Relaxed structures from a DFT study of these cases:
- Ta in place of one Ni atom in the top plane of the Ni-terminated δ-Ni2Si(100) surface; axes b < a < c
- Ta in place of one Ni atom 0.7 Å below the Ni-terminated δ-Ni2Si(100) surface; axes b < a < c
- Ta in place of one Ni atom 3.8 Å below the Ni-terminated δ-Ni2Si(100) surface; axes b < a < c
- Ta in place of one Ni atom 4.4 Å below the Ni-terminated δ-Ni2Si(100) surface; axes b < a < c

They can include metastable forms, forms that only their symmetry keeps from distorting, and reference structures, such as a clean host or a free molecule. Many lattices were held, and may come from another functional. Learned potentials proposed many of the starting structures, and made any amorphous part.

A slab (39 Ni, 20 Si and 1 Ta atoms), relaxed in rev-vdW-DF2 with the first 24 atoms held:
60
Lattice="7.9554 0 0 -3.4654 6.5672 0 0 0 25.6" pbc="T T F"
Ni 0.833 1.489 5.5
Ni -0.9 4.773 5.5
Ni 3.056 2.662 6.145
Ni 1.323 5.945 6.145
Si 6.811 0.446 6.372
Si 5.078 3.729 6.372
Si 2.833 0.446 6.732
Si 1.101 3.729 6.732
Ni -0.922 2.662 6.958
Ni -2.655 5.945 6.958
Ni 4.811 1.489 7.603
Ni 3.078 4.773 7.603
Ni 1.412 1.794 8.006
Ni -0.321 5.078 8.006
Ni 7.145 0.622 8.652
Ni 5.412 3.905 8.652
Si 3.39 2.838 8.878
Si 1.657 6.122 8.878
Si -0.588 2.838 9.238
Si -2.321 6.122 9.238
Ni 3.167 0.622 9.464
Ni 1.434 3.905 9.464
Ni 5.39 1.794 10.109
Ni 3.657 5.078 10.109
Ni 0.818 1.485 10.53
Ni -0.914 4.762 10.531
Ni 3.053 2.659 11.139
Ni 1.319 5.944 11.135
Si 6.808 0.445 11.39
Si 5.073 3.725 11.407
Si 2.826 0.439 11.742
Si 1.088 3.724 11.748
Ni -0.924 2.665 12.024
Ni -2.655 5.942 12.017
Ni 4.793 1.475 12.605
Ni 3.056 4.764 12.581
Ni 1.41 1.78 13.018
Ni -0.329 5.085 13.021
Ni 7.129 0.628 13.643
Ni 5.414 3.887 13.681
Si 3.381 2.837 13.906
Si 1.653 6.113 13.936
Si -0.631 2.804 14.332
Si -2.345 6.113 14.314
Ni 3.149 0.608 14.499
Ni 1.398 3.881 14.476
Ni 3.602 5.068 15.008
Ni 5.326 1.73 15.147
Ni 0.884 1.539 15.532
Ni -0.796 4.791 15.542
Ni 3.045 2.598 16.15
Ni 1.327 5.979 16.198
Si 5.065 3.784 16.531
Ni -2.68 5.932 16.658
Si 2.718 0.349 16.845
Si 6.842 0.381 16.82
Ni -0.93 2.654 16.786
Si 1.117 3.728 16.826
Ni 3.097 4.704 17.409
Ta 4.764 1.541 17.673

A slab (39 Ni, 20 Si and 1 Ta atoms), relaxed in rev-vdW-DF2 with the first 24 atoms held:
60
Lattice="7.9554 0 0 -3.4654 6.5672 0 0 0 25.6" pbc="T T F"
Ni 0.833 1.489 5.5
Ni -0.9 4.773 5.5
Ni 3.056 2.662 6.145
Ni 1.323 5.945 6.145
Si 6.811 0.446 6.372
Si 5.078 3.729 6.372
Si 2.833 0.446 6.732
Si 1.101 3.729 6.732
Ni -0.922 2.662 6.958
Ni -2.655 5.945 6.958
Ni 4.811 1.489 7.603
Ni 3.078 4.773 7.603
Ni 1.412 1.794 8.006
Ni -0.321 5.078 8.006
Ni 7.145 0.622 8.652
Ni 5.412 3.905 8.652
Si 3.39 2.838 8.878
Si 1.657 6.122 8.878
Si -0.588 2.838 9.238
Si -2.321 6.122 9.238
Ni 3.167 0.622 9.464
Ni 1.434 3.905 9.464
Ni 5.39 1.794 10.109
Ni 3.657 5.078 10.109
Ni 0.822 1.504 10.532
Ni -0.912 4.747 10.523
Ni 3.057 2.664 11.118
Ni 1.327 5.948 11.151
Si 6.806 0.456 11.376
Si 5.085 3.713 11.433
Si 2.827 0.458 11.725
Si 1.112 3.717 11.77
Ni -2.659 5.95 11.956
Ni -0.903 2.662 12.068
Ni 4.766 1.509 12.619
Ni 3.101 4.726 12.588
Ni -0.328 5.11 12.967
Ni 1.429 1.754 13.058
Ni 7.13 0.612 13.627
Ni 5.451 3.909 13.713
Si 1.63 6.11 13.861
Si 3.467 2.847 14.063
Si -2.33 6.137 14.212
Si -0.617 2.761 14.417
Ni 1.454 3.842 14.398
Ni 3.132 0.622 14.565
Ni 3.58 5.105 15.034
Ni 5.36 1.698 15.098
Ni -0.667 4.816 15.378
Ni 0.783 1.399 15.754
Ni 1.347 5.879 16.084
Ni 3.07 2.644 16.31
Si 1 3.675 16.738
Ta -2.577 5.35 16.733
Si 6.794 0.496 16.757
Ni -1.227 2.891 16.842
Si 2.864 0.416 16.932
Ni 3.015 4.839 17.487
Ni 4.842 1.212 17.58
Si 4.643 3.291 18.021

A slab (39 Ni, 20 Si and 1 Ta atoms), relaxed in rev-vdW-DF2 with the first 24 atoms held:
60
Lattice="7.9554 0 0 -3.4654 6.5672 0 0 0 25.6" pbc="T T F"
Ni 0.833 1.489 5.5
Ni -0.9 4.773 5.5
Ni 3.056 2.662 6.145
Ni 1.323 5.945 6.145
Si 6.811 0.446 6.372
Si 5.078 3.729 6.372
Si 2.833 0.446 6.732
Si 1.101 3.729 6.732
Ni -0.922 2.662 6.958
Ni -2.655 5.945 6.958
Ni 4.811 1.489 7.603
Ni 3.078 4.773 7.603
Ni 1.412 1.794 8.006
Ni -0.321 5.078 8.006
Ni 7.145 0.622 8.652
Ni 5.412 3.905 8.652
Si 3.39 2.838 8.878
Si 1.657 6.122 8.878
Si -0.588 2.838 9.238
Si -2.321 6.122 9.238
Ni 3.167 0.622 9.464
Ni 1.434 3.905 9.464
Ni 5.39 1.794 10.109
Ni 3.657 5.078 10.109
Ni 0.832 1.489 10.519
Ni -0.894 4.777 10.531
Ni 1.34 5.955 11.146
Ni 3.044 2.656 11.163
Si 6.842 0.462 11.316
Si 5.089 3.736 11.358
Si 2.841 0.427 11.747
Si 1.089 3.747 11.746
Ni -0.929 2.701 12.052
Ni -2.627 5.92 12.053
Ni 4.843 1.495 12.6
Ni 3.1 4.8 12.6
Ni 1.322 1.749 12.971
Ni -0.348 5.064 13.057
Ni 7.165 0.635 13.528
Si 3.153 2.716 13.676
Si 1.707 6.151 13.921
Ta 5.341 3.87 13.998
Si -0.394 2.729 14.427
Si -2.304 6.347 14.429
Ni 3.274 0.62 14.487
Ni 1.492 3.999 14.489
Ni 5.588 1.566 15.13
Ni 3.578 5.375 15.13
Ni 1.299 1.738 15.629
Ni -0.694 4.885 15.628
Ni 3.474 2.885 15.922
Ni 1.402 5.99 16.291
Si 3.004 0.645 16.834
Ni -0.696 2.65 16.762
Si 1.36 3.761 16.834
Ni -2.54 6.144 16.763
Si 5.342 3.872 16.899
Si 6.817 0.452 17.071
Ni 4.941 1.68 17.494
Ni 3.307 4.778 17.495

A slab (39 Ni, 20 Si and 1 Ta atoms), relaxed in rev-vdW-DF2 with the first 24 atoms held:
60
Lattice="7.9554 0 0 -3.4654 6.5672 0 0 0 25.6" pbc="T T F"
Ni 0.833 1.489 5.5
Ni -0.9 4.773 5.5
Ni 3.056 2.662 6.145
Ni 1.323 5.945 6.145
Si 6.811 0.446 6.372
Si 5.078 3.729 6.372
Si 2.833 0.446 6.732
Si 1.101 3.729 6.732
Ni -0.922 2.662 6.958
Ni -2.655 5.945 6.958
Ni 4.811 1.489 7.603
Ni 3.078 4.773 7.603
Ni 1.412 1.794 8.006
Ni -0.321 5.078 8.006
Ni 7.145 0.622 8.652
Ni 5.412 3.905 8.652
Si 3.39 2.838 8.878
Si 1.657 6.122 8.878
Si -0.588 2.838 9.238
Si -2.321 6.122 9.238
Ni 3.167 0.622 9.464
Ni 1.434 3.905 9.464
Ni 5.39 1.794 10.109
Ni 3.657 5.078 10.109
Ni 0.755 1.447 10.588
Ni -0.965 4.738 10.568
Ni 3.073 2.67 11.125
Ni 1.277 5.921 11.112
Si 6.727 0.402 11.505
Si 5.05 3.714 11.505
Si 2.745 0.486 11.661
Si 1.085 3.634 11.661
Ni -0.965 2.633 12.127
Ni -2.703 5.926 12.128
Ni 4.696 1.379 12.709
Ni 2.923 4.738 12.709
Ni 1.469 1.825 13.116
Ta -0.288 5.095 13.255
Ni 7.21 0.656 13.752
Ni 5.397 3.897 13.765
Si 3.384 2.835 14.099
Si 1.827 6.211 14.247
Si -0.64 2.78 14.53
Si -2.398 6.111 14.53
Ni 3.129 0.626 14.741
Ni 1.417 3.871 14.742
Ni 5.342 1.793 15.215
Ni 3.629 5.039 15.215
Ni 0.919 1.533 15.731
Ni -0.896 4.774 15.858
Ni 3.056 2.661 16.343
Ni 1.223 5.892 16.398
Ni -0.957 2.594 16.935
Ni -2.73 5.954 16.935
Si 6.667 0.369 17.039
Si 2.768 0.466 17.047
Si 1.082 3.663 17.046
Si 5.012 3.693 17.074
Ni 4.757 1.47 17.636
Ni 3.033 4.738 17.636
